Relaxed crystal structures

GaSi2As (I-42d), relaxed in r2SCAN:
{"group": "I-42d", "cell": {"a": 5.567, "c": 11.079}, "sites": [["Ga", "4a", 0, 0, 0], ["As", "4b", 0, 0, 0.5], ["Si", "8d", 0.2471, 0.25, 0.125]]}

MoSiAs2 (I-42d), relaxed in r2SCAN:
{"group": "I-42d", "cell": {"a": 5.793, "c": 10.586}, "sites": [["Mo", "4a", 0, 0, 0], ["Si", "4b", 0, 0, 0.5], ["As", "8d", 0.2653, 0.25, 0.125]]}
